Relaxed structures from a DFT study of a Si vacancy near the interface of SiO2 on Si(110)

They can include metastable forms and reference structures, such as a clean host or a free molecule. Learned potentials proposed many of the starting structures, and made any amorphous part.

A periodic cell (H6O73Si151, charge -4), relaxed in r2SCAN:
230
Lattice="10.8886 0 0 0 11.5491 0 -0.1241 0.8352 31.0585" pbc="T T T"
Si 1.525 4.103 0.576
Si 1.505 0.325 0.664
Si 7.96 2.165 0.655
Si 2.876 6.051 0.723
Si 7.972 6.084 0.674
Si 1.446 7.904 0.72
Si 2.914 2.208 0.807
Si 2.735 9.878 0.76
Si 6.642 0.227 0.866
Si 6.69 4.13 0.886
Si 6.696 8.04 0.896
Si 8.075 9.935 0.85
Si 0.019 0.314 2.538
Si 9.498 2.21 2.475
Si 0.037 4.117 2.472
Si 9.525 6.042 2.484
Si -0.002 7.964 2.586
Si 4.077 6.041 2.74
Si 4.006 9.895 2.746
Si 9.548 9.92 2.659
Si 5.37 0.26 2.804
Si 4.062 2.214 2.825
Si 5.42 4.123 2.825
Si 5.392 7.997 2.812
Si 8.228 2.203 4.541
Si 1.281 4.128 4.532
Si 8.196 6.041 4.503
Si 1.29 0.293 4.569
Si 6.835 0.293 4.63
Si 6.849 4.112 4.649
Si 2.656 6.044 4.604
Si 1.304 7.972 4.572
Si 6.842 7.975 4.638
Si 2.643 9.909 4.632
Si 8.191 9.911 4.604
Si 2.648 2.212 4.661
Si 10.851 0.313 6.527
Si 4.071 2.208 6.542
Si 10.846 4.098 6.494
Si 4.071 6.034 6.507
Si 9.509 6.039 6.478
Si 5.43 7.973 6.53
Si 10.853 7.973 6.512
Si 4.075 9.915 6.519
Si 9.519 9.918 6.542
Si 5.461 0.292 6.554
Si 9.439 2.203 6.595
Si 5.465 4.118 6.56
Si 6.871 0.383 8.449
Si 2.67 2.204 8.432
Si 2.679 6.02 8.412
Si 8.136 6.029 8.412
Si 1.357 7.975 8.426
Si 6.806 7.98 8.443
Si 2.682 9.931 8.43
Si 1.284 0.292 8.496
Si 6.868 4.031 8.451
Si 1.277 4.115 8.469
Si 8.138 9.933 8.455
Si 8.4 2.211 8.776
Si 5.445 0.277 10.329
Si 10.627 0.615 10.303
Si 4.066 2.198 10.33
Si 10.615 3.779 10.264
Si 5.445 4.118 10.331
Si 4.072 6.036 10.318
Si 9.591 5.953 10.279
Si 10.823 7.972 10.318
Si 4.068 9.91 10.344
Si 9.596 9.997 10.314
Si 5.414 7.974 10.351
Si 8.363 2.182 11.78
Si 1.26 4.117 12.082
Si 1.269 11.823 12.119
Si 6.868 0.358 12.207
Si 2.642 2.197 12.208
Si 6.872 4.023 12.204
Si 2.667 6.018 12.208
Si 8.146 6.02 12.155
Si 1.345 7.974 12.224
Si 8.156 9.923 12.186
Si 6.819 7.981 12.253
Si 2.672 9.927 12.251
Si 9.461 2.184 13.922
Si 4.072 2.181 14.081
Si -0.038 4.088 14.054
Si 5.433 4.103 14.086
Si 9.504 6.041 14.079
Si 4.089 6.053 14.093
Si 9.506 9.901 14.123
Si -0.028 11.839 14.095
Si 5.439 11.825 14.089
Si -0.029 7.97 14.153
Si 5.417 7.989 14.173
Si 4.051 9.911 14.183
Si 8.236 2.195 15.931
Si 1.442 4.098 15.902
Si 2.768 2.162 16.024
Si 6.792 4.08 16.009
Si 8.077 6.043 15.956
Si 2.713 6.053 15.992
Si 8.082 9.907 16.016
Si 6.787 11.861 16.02
Si 1.302 7.962 16.117
Si 2.669 9.895 16.133
Si 1.315 11.847 16.05
Si 6.71 7.985 16.16
Si 0.172 4.184 17.808
Si 9.497 5.928 17.778
Si 9.625 2.326 17.858
Si 4.031 5.968 17.924
Si 9.413 9.969 17.917
Si 4.12 2.179 17.967
Si 5.468 4.1 17.958
Si 10.671 7.962 17.963
Si -0.045 11.827 17.987
Si 5.458 11.794 17.959
Si 5.276 7.934 18.111
Si 3.982 9.976 18.118
O 8.599 2.745 19.11
O 8.611 5.506 19.134
H 3.243 2.194 19.183
O 0.983 4.329 19.278
O 3.128 5.9 19.32
O 8.541 10.098 19.342
O 6.395 11.696 19.338
O 6.368 4.127 19.371
O 0.839 11.62 19.388
O 3.129 10.29 19.536
O 6.07 7.661 19.58
Si 7.956 4.123 19.663
Si 1.895 5.324 20.167
Si 0.277 7.922 20.233
Si 7.424 10.84 20.222
Si 1.752 10.66 20.312
O 1.046 9.268 20.74
O 1.048 6.573 20.757
H 9.859 7.931 20.928
Si 6.1 8.182 21.089
O 6.678 9.693 21.108
O 8.266 4.096 21.244
O 8.073 11.878 21.297
O 2.454 4.51 21.456
O 1.935 11.45 21.723
O 4.625 8.232 21.789
O 6.952 7.197 22.094
O 4.921 3.976 22.348
O 3.07 2.097 22.379
Si 3.322 3.69 22.502
Si 8.709 4.585 22.686
Si 7.678 0.824 22.774
O 6.574 1.997 22.786
O 9.17 6.145 22.783
Si 2.055 0.962 22.92
O 9.949 3.715 23.232
Si 8.088 7.257 23.26
O 0.679 1.67 23.419
Si 6.061 3.411 23.362
Si 4.447 8.335 23.389
O 8.412 8.851 23.435
O 8.997 1.282 23.57
O 7.352 4.366 23.577
O 7.005 11.157 23.573
O 3.204 9.274 23.776
Si 10.188 2.289 23.96
O 2.914 4.055 24.045
O 4.113 6.861 24.001
O 5.815 8.916 24.052
Si 7.229 9.701 24.187
O 2.656 11.77 24.241
H 0.385 9.169 24.629
O 0.784 10.042 24.643
O 5.326 3.277 24.814
O 7.828 6.84 24.831
Si 2.382 10.26 24.763
Si 3.874 3.792 25.332
Si 3.593 6.696 25.532
O 10.114 2.541 25.569
O 1.989 6.96 25.626
O 7.622 9.911 25.742
O 10.282 7.171 25.921
O 9.08 4.89 26.13
O 3.979 5.226 26.09
Si 8.802 6.484 26.083
O 3.249 2.669 26.293
O 2.88 10.033 26.294
H 6.714 12.24 26.279
O 4.351 7.837 26.372
Si 0.8 7.035 26.725
Si 9.461 3.441 26.752
Si 6.802 10.87 26.78
O 5.333 10.257 26.938
Si 4.081 9.274 27.075
O 8.122 2.804 27.407
O 8.121 7.05 27.428
O 1.372 1.302 27.586
Si 2.653 2.27 27.736
O 0.871 5.743 27.658
O 1.029 8.296 27.688
O 10.483 3.58 28.001
O 7.506 10.844 28.228
O 9.877 12.014 28.371
O 2.185 3.633 28.477
O 9.712 9.416 28.511
O 3.752 1.478 28.618
Si 0.801 4.458 28.625
O 3.872 8.91 28.633
O 7.366 4.958 28.668
O 5.908 2.852 28.835
Si 7.435 3.36 28.78
Si 7.402 6.555 28.797
Si 0.556 12.117 28.778
O 5.891 7.145 28.852
Si 0.386 9.173 28.878
O 1.137 10.608 28.905
Si 8.949 10.79 28.917
Si 4.804 2.062 29.714
Si 4.762 8.001 29.66
O 8.289 2.918 30.082
O 8.281 6.98 30.092
O 0.7 1.326 30.192
O 0.579 4.871 30.16
O 0.513 8.503 30.328
O 3.751 7.012 30.439
O 8.849 10.867 30.51
O 5.55 0.908 30.553
O 5.543 9 30.647
O 3.983 3.038 30.696
H 3.53 10.713 30.654
H 5.624 5.027 30.792

A periodic cell (H6O73Si151, charge -3, net moment 1 μB), relaxed in r2SCAN:
230
Lattice="10.8886 0 0 0 11.5491 0 -0.1241 0.8352 31.0585" pbc="T T T"
Si 1.521 4.112 0.556
Si 1.509 0.328 0.651
Si 7.943 2.171 0.66
Si 2.875 6.057 0.713
Si 7.974 6.094 0.667
Si 1.443 7.908 0.71
Si 2.733 9.879 0.746
Si 2.91 2.216 0.799
Si 8.079 9.938 0.84
Si 6.637 0.223 0.862
Si 6.684 4.145 0.877
Si 6.697 8.046 0.889
Si 0.025 0.309 2.527
Si 9.512 2.211 2.467
Si 0.044 4.125 2.454
Si 9.526 6.045 2.478
Si 0 7.966 2.583
Si 4.075 6.05 2.731
Si 4.004 9.894 2.731
Si 9.549 9.921 2.653
Si 5.359 0.261 2.793
Si 4.058 2.217 2.819
Si 5.411 4.129 2.813
Si 5.393 8.002 2.805
Si 1.309 0.289 4.547
Si 8.199 2.207 4.497
Si 1.282 4.131 4.511
Si 8.197 6.049 4.497
Si 6.817 0.29 4.62
Si 6.839 4.127 4.636
Si 2.663 6.042 4.597
Si 1.306 7.967 4.567
Si 6.839 7.978 4.632
Si 2.65 9.897 4.621
Si 8.186 9.914 4.594
Si 2.646 2.221 4.655
Si 5.41 0.302 6.526
Si 10.86 0.293 6.493
Si 9.512 2.223 6.469
Si 0.008 4.136 6.496
Si 5.442 4.126 6.538
Si 4.059 6.043 6.513
Si 9.512 6.035 6.463
Si 5.455 7.951 6.543
Si 10.861 7.966 6.51
Si 4.083 9.898 6.51
Si 9.52 9.905 6.525
Si 4.018 2.235 6.572
Si 1.349 0.313 8.421
Si 6.796 0.291 8.424
Si 8.202 2.187 8.45
Si 6.831 4.111 8.437
Si 2.646 5.99 8.404
Si 1.373 7.977 8.418
Si 2.705 9.921 8.422
Si 8.133 9.885 8.434
Si 2.584 2.331 8.458
Si 8.27 5.988 8.48
Si 6.845 7.91 8.461
Si 1.069 4.213 8.62
Si 5.402 0.303 10.327
Si 10.8 0.32 10.301
Si 4.015 2.236 10.33
Si 9.716 2.431 10.269
Si 5.424 4.134 10.331
Si 9.893 5.696 10.281
Si 4.038 6.047 10.318
Si -0.031 7.883 10.316
Si 4.084 9.902 10.343
Si 9.554 9.866 10.313
Si 5.432 7.954 10.351
Si 1.067 4.228 11.935
Si 8.212 2.183 12.097
Si 8.281 5.995 12.087
Si 2.562 2.331 12.184
Si 6.845 4.114 12.212
Si 2.64 5.996 12.22
Si 6.856 7.922 12.239
Si 1.363 7.982 12.228
Si 8.157 9.884 12.207
Si 6.813 11.832 12.215
Si 1.333 11.857 12.194
Si 2.694 9.924 12.255
Si 4.03 2.211 14.05
Si 9.529 2.216 14.052
Si 0.012 4.134 14.054
Si 5.422 4.114 14.104
Si 9.51 6.046 14.094
Si 4.086 6.068 14.087
Si 9.509 9.897 14.144
Si -0.019 11.831 14.131
Si 5.404 11.846 14.103
Si -0.017 7.972 14.155
Si 5.442 7.979 14.163
Si 4.062 9.905 14.187
Si 1.454 4.108 15.921
Si 2.779 2.175 16.028
Si 8.219 2.205 15.989
Si 6.789 4.098 16.021
Si 2.728 6.06 15.999
Si 8.079 6.06 15.96
Si 8.078 9.918 16.026
Si 6.775 11.869 16.023
Si 1.312 7.967 16.122
Si 2.683 9.896 16.143
Si 1.336 11.852 16.073
Si 6.709 7.995 16.165
Si 0.184 4.195 17.822
Si 9.505 5.937 17.78
Si 9.638 2.337 17.888
Si 4.033 5.981 17.939
Si 9.421 9.977 17.924
Si 4.126 2.189 17.975
Si 5.47 4.112 17.974
Si 10.682 7.969 17.968
Si -0.037 11.833 18.004
Si 5.459 11.801 17.971
Si 5.283 7.941 18.125
Si 3.99 9.979 18.134
O 8.616 2.759 19.135
O 8.618 5.518 19.133
H 3.233 2.203 19.178
O 0.976 4.341 19.299
O 3.113 5.92 19.317
O 8.549 10.101 19.343
O 6.417 11.707 19.328
O 6.381 4.135 19.374
O 0.85 11.627 19.396
O 3.13 10.293 19.541
O 6.087 7.669 19.582
Si 7.967 4.139 19.679
Si 1.894 5.337 20.183
Si 0.278 7.932 20.246
Si 7.434 10.848 20.227
Si 1.758 10.668 20.327
O 1.047 9.278 20.748
O 1.046 6.584 20.772
H 9.851 7.942 20.923
Si 6.112 8.19 21.095
O 6.679 9.704 21.104
O 8.271 4.122 21.255
O 8.083 11.887 21.296
O 2.472 4.524 21.46
O 1.945 11.459 21.73
O 4.634 8.234 21.786
O 6.969 7.208 22.093
O 3.082 2.107 22.378
O 4.935 3.986 22.353
Si 3.336 3.699 22.508
Si 8.72 4.599 22.702
Si 7.69 0.834 22.776
O 6.589 2.01 22.787
O 9.183 6.158 22.796
Si 2.069 0.974 22.929
O 9.961 3.723 23.235
Si 8.098 7.27 23.267
O 0.694 1.682 23.426
Si 6.073 3.42 23.37
Si 4.454 8.343 23.387
O 8.421 8.864 23.44
O 9.013 1.286 23.565
O 7.364 4.376 23.59
O 7.014 11.168 23.572
O 3.211 9.283 23.769
Si 10.199 2.296 23.962
O 2.924 4.064 24.047
O 4.123 6.869 24
O 5.823 8.927 24.046
Si 7.235 9.713 24.19
O 2.672 11.779 24.246
H 0.394 9.181 24.59
O 0.79 10.054 24.63
O 5.335 3.284 24.819
O 7.83 6.851 24.836
Si 2.389 10.267 24.758
Si 3.884 3.801 25.335
Si 3.603 6.706 25.53
O 10.116 2.544 25.571
O 2 6.979 25.621
O 7.619 9.923 25.747
O 10.287 7.172 25.919
O 9.077 4.893 26.134
O 3.986 5.237 26.092
Si 8.806 6.488 26.083
H 6.714 0.706 26.283
O 3.257 2.678 26.294
O 2.878 10.031 26.291
O 4.366 7.846 26.37
Si 0.809 7.04 26.716
Si 9.465 3.446 26.753
Si 6.798 10.884 26.782
O 5.328 10.275 26.944
Si 4.084 9.281 27.071
O 8.132 2.807 27.422
O 8.127 7.054 27.43
O 1.381 1.303 27.585
O 0.892 5.74 27.638
Si 2.661 2.274 27.733
O 1.027 8.294 27.694
O 10.491 3.584 27.998
O 7.502 10.856 28.232
O 9.879 12.02 28.365
O 2.193 3.631 28.485
O 9.708 9.421 28.509
O 3.762 1.484 28.617
Si 0.812 4.463 28.61
O 3.874 8.912 28.63
O 7.382 4.964 28.691
Si 7.451 3.366 28.793
Si 7.411 6.562 28.797
Si 0.558 12.12 28.771
O 5.925 2.856 28.858
O 5.898 7.146 28.858
Si 0.381 9.175 28.873
O 1.135 10.61 28.909
Si 8.949 10.798 28.91
Si 4.809 2.064 29.715
Si 4.764 8.005 29.653
O 8.304 2.928 30.104
O 0.582 4.888 30.143
O 8.289 6.995 30.094
O 0.697 1.329 30.188
O 0.502 8.508 30.329
O 3.754 7.016 30.437
O 8.855 10.879 30.507
O 5.544 0.902 30.556
O 5.539 9.004 30.648
H 3.533 10.713 30.645
O 3.991 3.039 30.704
H 5.616 5.034 30.787

A periodic cell (H6O73Si151, charge -3, net moment 1 μB), relaxed in r2SCAN:
230
Lattice="10.8886 0 0 0 11.5491 0 -0.1241 0.8352 31.0585" pbc="T T T"
Si 7.933 2.17 0.647
Si 1.509 4.11 0.57
Si 1.487 0.33 0.657
Si 2.856 6.059 0.714
Si 7.95 6.091 0.668
Si 1.424 7.91 0.71
Si 2.896 2.212 0.802
Si 2.714 9.883 0.752
Si 8.058 9.94 0.841
Si 6.621 0.228 0.859
Si 6.665 4.139 0.873
Si 6.677 8.048 0.89
Si -0.001 0.319 2.533
Si 9.482 2.217 2.458
Si 0.015 4.128 2.468
Si 9.499 6.053 2.482
Si 10.864 7.971 2.579
Si 4.055 6.053 2.731
Si 3.982 9.902 2.739
Si 9.527 9.927 2.654
Si 5.345 0.264 2.793
Si 4.042 2.22 2.82
Si 5.393 4.134 2.81
Si 5.37 8.008 2.807
Si 8.188 2.215 4.498
Si 1.264 4.138 4.524
Si 8.168 6.057 4.501
Si 1.27 0.302 4.564
Si 6.805 0.297 4.617
Si 6.819 4.128 4.632
Si 2.636 6.055 4.595
Si 1.28 7.978 4.562
Si 6.808 7.993 4.641
Si 2.614 9.915 4.622
Si 8.168 9.92 4.598
Si 2.625 2.221 4.654
Si 5.414 0.294 6.528
Si 10.823 0.321 6.519
Si 4.035 2.217 6.54
Si 9.427 2.215 6.518
Si 5.433 4.129 6.54
Si 10.83 4.114 6.485
Si 4.048 6.048 6.497
Si 9.492 6.053 6.467
Si 5.391 7.994 6.536
Si 10.841 7.982 6.507
Si 4.014 9.938 6.527
Si 9.5 9.921 6.534
Si 6.825 0.359 8.409
Si 2.647 2.226 8.446
Si 6.844 4.046 8.417
Si 2.675 6.035 8.412
Si 8.127 6.034 8.4
Si 1.352 7.994 8.418
Si 6.784 7.979 8.437
Si 8.116 9.928 8.441
Si 1.199 0.358 8.529
Si 1.259 4.139 8.467
Si 2.63 9.977 8.459
Si 8.318 2.192 8.61
Si 5.45 0.279 10.324
Si 4.064 2.196 10.331
Si 10.649 3.883 10.308
Si 5.463 4.102 10.321
Si 4.082 6.029 10.314
Si 9.578 6.001 10.274
Si 10.845 7.99 10.316
Si 4.062 9.92 10.342
Si 9.543 9.966 10.326
Si 10.551 0.569 10.422
Si 5.409 7.975 10.35
Si 8.515 2.077 11.806
Si 6.961 3.971 12.141
Si 1.292 4.141 12.113
Si 2.655 2.208 12.218
Si 2.701 6.029 12.215
Si 8.164 6.009 12.16
Si 1.358 7.976 12.229
Si 8.15 9.876 12.214
Si 1.272 11.836 12.177
Si 6.899 11.873 12.19
Si 6.808 7.949 12.261
Si 2.678 9.929 12.253
Si 9.519 2.166 13.979
Si 5.504 4.066 14.045
Si 4.1 2.174 14.079
Si -0.007 4.089 14.079
Si 4.139 6.027 14.082
Si 9.521 6.033 14.087
Si 9.52 9.885 14.142
Si 5.47 11.822 14.08
Si -0.008 7.96 14.161
Si 5.429 7.978 14.183
Si 4.068 9.91 14.179
Si 0.001 11.815 14.156
Si 1.478 4.089 15.915
Si 2.804 2.153 16.029
Si 8.248 2.187 15.953
Si 6.813 4.073 16.002
Si 2.757 6.034 15.982
Si 8.094 6.04 15.961
Si 8.1 9.897 16.032
Si 6.805 11.85 16.02
Si 1.341 7.947 16.112
Si 2.705 9.884 16.144
Si 1.357 11.832 16.086
Si 6.724 7.98 16.169
Si 0.196 4.178 17.811
Si 9.524 5.926 17.777
Si 9.651 2.319 17.871
Si 4.053 5.96 17.927
Si 9.442 9.959 17.928
Si 4.148 2.172 17.976
Si 5.49 4.095 17.956
Si 10.709 7.952 17.962
Si -0.02 11.819 18.009
Si 5.483 11.784 17.964
Si 5.296 7.924 18.127
Si 4.007 9.966 18.135
O 8.631 2.747 19.119
O 8.643 5.505 19.132
H 3.262 2.188 19.183
O 0.997 4.32 19.28
O 3.132 5.895 19.306
O 6.441 11.687 19.321
O 6.401 4.127 19.356
O 8.574 10.082 19.352
O 0.854 11.615 19.41
O 3.143 10.29 19.538
O 6.09 7.646 19.587
Si 7.984 4.126 19.67
Si 1.911 5.315 20.17
Si 0.299 7.912 20.239
Si 7.452 10.829 20.227
Si 1.771 10.654 20.33
O 1.069 9.257 20.745
O 1.064 6.562 20.76
H 9.872 7.922 20.915
Si 6.113 8.175 21.097
O 6.689 9.686 21.099
O 8.277 4.106 21.249
O 8.092 11.871 21.3
O 2.479 4.501 21.448
O 1.953 11.441 21.737
O 4.634 8.227 21.787
O 6.965 7.191 22.098
O 4.939 3.969 22.35
O 3.084 2.091 22.379
Si 3.34 3.683 22.504
Si 8.721 4.584 22.698
Si 7.693 0.818 22.779
O 6.592 1.994 22.787
O 9.181 6.144 22.796
Si 2.069 0.962 22.931
O 9.96 3.709 23.233
Si 8.095 7.255 23.27
O 0.693 1.671 23.427
Si 6.074 3.404 23.369
Si 4.45 8.333 23.388
O 8.419 8.848 23.443
O 9.013 1.272 23.572
O 7.364 4.36 23.585
O 7.013 11.152 23.571
O 3.209 9.276 23.77
Si 10.199 2.284 23.966
O 2.925 4.054 24.041
O 4.111 6.861 24
O 5.82 8.912 24.049
Si 7.232 9.698 24.192
O 2.669 11.771 24.252
H 0.384 9.175 24.595
O 0.785 10.046 24.624
O 5.332 3.27 24.817
O 7.823 6.838 24.837
Si 2.384 10.258 24.758
Si 3.88 3.791 25.333
Si 3.594 6.695 25.532
O 10.114 2.539 25.574
O 1.99 6.96 25.632
O 7.614 9.912 25.75
O 10.278 7.17 25.92
O 9.075 4.889 26.134
O 3.984 5.226 26.089
Si 8.799 6.483 26.086
O 3.245 2.673 26.293
O 2.868 10.022 26.291
H 6.701 12.244 26.272
O 4.355 7.836 26.372
Si 0.796 7.037 26.724
Si 9.456 3.44 26.753
Si 6.788 10.875 26.779
O 5.32 10.262 26.941
Si 4.074 9.272 27.071
O 8.114 2.805 27.409
O 8.118 7.05 27.432
O 1.36 1.307 27.585
Si 2.642 2.276 27.732
O 0.863 5.748 27.664
O 1.016 8.301 27.689
O 10.473 3.581 28.006
O 7.488 10.856 28.231
O 9.862 12.023 28.37
O 2.175 3.636 28.482
O 9.695 9.423 28.508
O 3.738 1.482 28.619
Si 0.791 4.461 28.623
O 3.859 8.909 28.63
O 7.36 4.962 28.681
O 5.899 2.856 28.842
Si 7.427 3.363 28.779
Si 7.396 6.559 28.797
Si 0.541 12.123 28.774
O 5.885 7.149 28.859
Si 0.369 9.179 28.871
O 1.12 10.614 28.91
Si 8.933 10.799 28.911
Si 4.79 2.065 29.71
Si 4.749 8.003 29.655
O 8.278 2.92 30.087
O 8.272 6.987 30.096
O 0.68 1.332 30.192
O 0.563 4.873 30.161
O 0.489 8.509 30.325
O 3.738 7.015 30.439
O 8.836 10.874 30.508
O 5.53 0.907 30.55
O 5.519 9.006 30.65
O 3.972 3.039 30.701
H 3.516 10.719 30.652
H 5.598 5.034 30.782

A periodic cell (H6O73Si151, charge -2), relaxed in r2SCAN:
230
Lattice="10.8886 0 0 0 11.5491 0 -0.1241 0.8352 31.0585" pbc="T T T"
Si 1.526 4.105 0.548
Si 1.503 0.322 0.64
Si 7.94 2.165 0.641
Si 2.873 6.054 0.703
Si 7.973 6.09 0.66
Si 1.443 7.905 0.7
Si 2.731 9.875 0.736
Si 2.91 2.207 0.786
Si 8.077 9.933 0.83
Si 6.636 0.217 0.852
Si 6.683 4.14 0.866
Si 6.696 8.042 0.88
Si 9.508 2.206 2.447
Si 0.039 4.12 2.447
Si 0.016 0.301 2.519
Si 9.529 6.047 2.474
Si 0.007 7.968 2.58
Si 9.541 9.909 2.648
Si 4.077 6.049 2.721
Si 4 9.889 2.723
Si 5.356 0.253 2.784
Si 4.059 2.211 2.804
Si 5.408 4.126 2.799
Si 5.392 7.999 2.798
Si 1.296 0.29 4.537
Si 8.186 2.194 4.464
Si 1.298 4.136 4.487
Si 8.197 6.041 4.487
Si 6.826 0.272 4.6
Si 2.647 2.21 4.638
Si 6.837 4.124 4.618
Si 2.658 6.052 4.581
Si 1.312 7.981 4.567
Si 6.817 7.956 4.639
Si 2.661 9.919 4.624
Si 8.179 9.892 4.592
Si 9.494 2.215 6.429
Si -0.023 4.112 6.434
Si 5.499 0.316 6.549
Si 10.86 0.289 6.49
Si 4.074 2.202 6.512
Si 5.424 4.128 6.507
Si 3.997 6.01 6.528
Si 9.503 6.041 6.462
Si 5.395 7.951 6.534
Si 10.857 7.965 6.502
Si 4.098 9.922 6.517
Si 9.515 9.906 6.522
Si 1.362 0.24 8.415
Si 2.693 2.179 8.403
Si 6.79 4.149 8.405
Si 8.12 6.087 8.393
Si 1.339 7.918 8.429
Si 6.777 8.014 8.441
Si 2.709 9.86 8.426
Si 8.149 9.952 8.444
Si 6.927 0.424 8.47
Si 8.364 2.397 8.496
Si 1.12 3.935 8.497
Si 2.565 5.901 8.45
Si 5.47 0.313 10.325
Si -0.027 0.514 10.3
Si 4.054 2.2 10.331
Si 10.177 3.179 10.266
Si 5.423 4.124 10.331
Si 9.505 5.801 10.276
Si 4.012 6.012 10.316
Si 10.803 7.883 10.315
Si 4.095 9.917 10.341
Si 9.586 9.973 10.312
Si 5.389 7.956 10.35
Si 8.366 2.391 12.052
Si 1.11 3.941 12.066
Si 6.936 0.412 12.168
Si 2.667 2.175 12.241
Si 6.802 4.147 12.247
Si 2.558 5.905 12.167
Si 8.133 6.087 12.169
Si 1.327 7.921 12.216
Si 2.699 9.859 12.249
Si 8.173 9.95 12.197
Si 1.346 11.779 12.197
Si 6.792 8.023 12.255
Si 4.083 2.176 14.111
Si 9.511 2.205 14.094
Si -0.015 4.105 14.124
Si 5.399 4.116 14.135
Si 4.022 6.036 14.066
Si 9.501 6.047 14.091
Si 9.504 9.895 14.145
Si -0.019 11.824 14.131
Si 5.486 11.855 14.079
Si -0.024 7.969 14.161
Si 5.387 7.971 14.166
Si 4.077 9.923 14.177
Si 1.47 4.107 15.949
Si 8.2 2.188 16.02
Si 6.783 4.093 16.037
Si 8.081 6.046 15.968
Si 2.72 6.068 16.008
Si 8.071 9.89 16.027
Si 6.78 11.844 16.04
Si 2.779 2.16 16.052
Si 1.314 7.977 16.121
Si 2.691 9.912 16.136
Si 1.323 11.849 16.081
Si 6.689 7.968 16.156
Si 0.179 4.183 17.841
Si 9.51 5.934 17.787
Si 9.627 2.328 17.911
Si 4.029 5.979 17.947
Si 9.412 9.956 17.93
Si 4.125 2.18 17.997
Si 5.463 4.11 17.99
Si 10.692 7.965 17.977
Si -0.052 11.819 18.012
Si 5.455 11.79 17.983
Si 5.281 7.934 18.135
Si 3.984 9.972 18.14
O 8.614 5.519 19.129
H 3.234 2.191 19.2
O 8.613 2.762 19.155
O 0.974 4.327 19.308
O 3.092 5.922 19.308
O 8.542 10.086 19.345
O 6.424 11.7 19.327
O 6.378 4.139 19.381
O 0.837 11.607 19.397
O 3.115 10.279 19.536
O 6.089 7.667 19.583
Si 7.964 4.146 19.694
Si 1.891 5.327 20.194
Si 7.435 10.841 20.236
Si 0.277 7.922 20.261
Si 1.751 10.658 20.335
O 1.036 6.57 20.78
O 1.043 9.268 20.761
H 9.841 7.933 20.916
Si 6.111 8.183 21.102
O 6.672 9.7 21.105
O 8.267 4.141 21.265
O 8.088 11.881 21.296
O 2.486 4.517 21.458
O 1.948 11.461 21.726
O 4.631 8.223 21.786
O 6.975 7.203 22.094
O 3.093 2.101 22.375
O 4.946 3.984 22.357
Si 3.348 3.693 22.512
Si 8.725 4.603 22.716
Si 7.698 0.832 22.779
O 6.604 2.014 22.784
O 9.189 6.162 22.808
Si 2.077 0.973 22.929
O 9.966 3.72 23.232
Si 8.099 7.272 23.274
O 0.704 1.686 23.422
Si 6.082 3.418 23.377
Si 4.451 8.337 23.389
O 8.418 8.866 23.442
O 9.026 1.279 23.562
O 7.37 4.375 23.604
O 7.015 11.169 23.573
O 3.205 9.275 23.766
Si 10.208 2.293 23.96
O 2.93 4.058 24.048
O 4.125 6.863 24.002
O 5.82 8.926 24.041
Si 7.231 9.714 24.192
O 2.677 11.773 24.242
H 0.38 9.189 24.604
O 0.786 10.057 24.625
O 5.339 3.275 24.823
O 7.828 6.854 24.841
Si 2.386 10.262 24.755
Si 3.888 3.796 25.338
Si 3.607 6.699 25.533
O 10.123 2.542 25.569
O 2.003 6.969 25.627
O 7.611 9.922 25.75
O 10.29 7.172 25.918
O 9.083 4.893 26.13
O 3.992 5.231 26.095
Si 8.81 6.488 26.082
H 6.708 0.707 26.287
O 3.256 2.675 26.296
O 2.871 10.024 26.289
O 4.368 7.843 26.372
Si 9.467 3.444 26.746
Si 0.81 7.036 26.717
Si 6.79 10.884 26.784
O 5.32 10.276 26.948
Si 4.08 9.277 27.069
O 8.129 2.806 27.409
O 8.135 7.049 27.433
O 1.375 1.299 27.583
O 0.886 5.74 27.648
Si 2.655 2.27 27.731
O 1.028 8.292 27.695
O 10.485 3.58 28
O 7.494 10.853 28.236
O 9.873 12.017 28.361
O 2.187 3.624 28.491
O 9.703 9.416 28.507
O 3.752 1.476 28.619
Si 0.806 4.458 28.61
O 3.869 8.908 28.63
O 7.375 4.959 28.693
O 5.923 2.846 28.849
Si 7.447 3.361 28.778
Si 7.414 6.558 28.794
Si 0.551 12.116 28.765
O 5.903 7.148 28.861
Si 0.376 9.172 28.87
O 1.128 10.607 28.916
Si 8.944 10.794 28.904
Si 4.762 8.002 29.647
Si 4.807 2.056 29.705
O 8.299 2.919 30.091
O 0.575 4.878 30.149
O 8.293 6.986 30.094
O 0.687 1.326 30.186
O 0.493 8.505 30.329
O 3.757 7.008 30.435
O 8.857 10.875 30.505
O 5.54 0.896 30.553
H 3.539 10.712 30.643
O 3.995 3.033 30.7
O 5.529 9 30.652
H 5.613 5.036 30.78
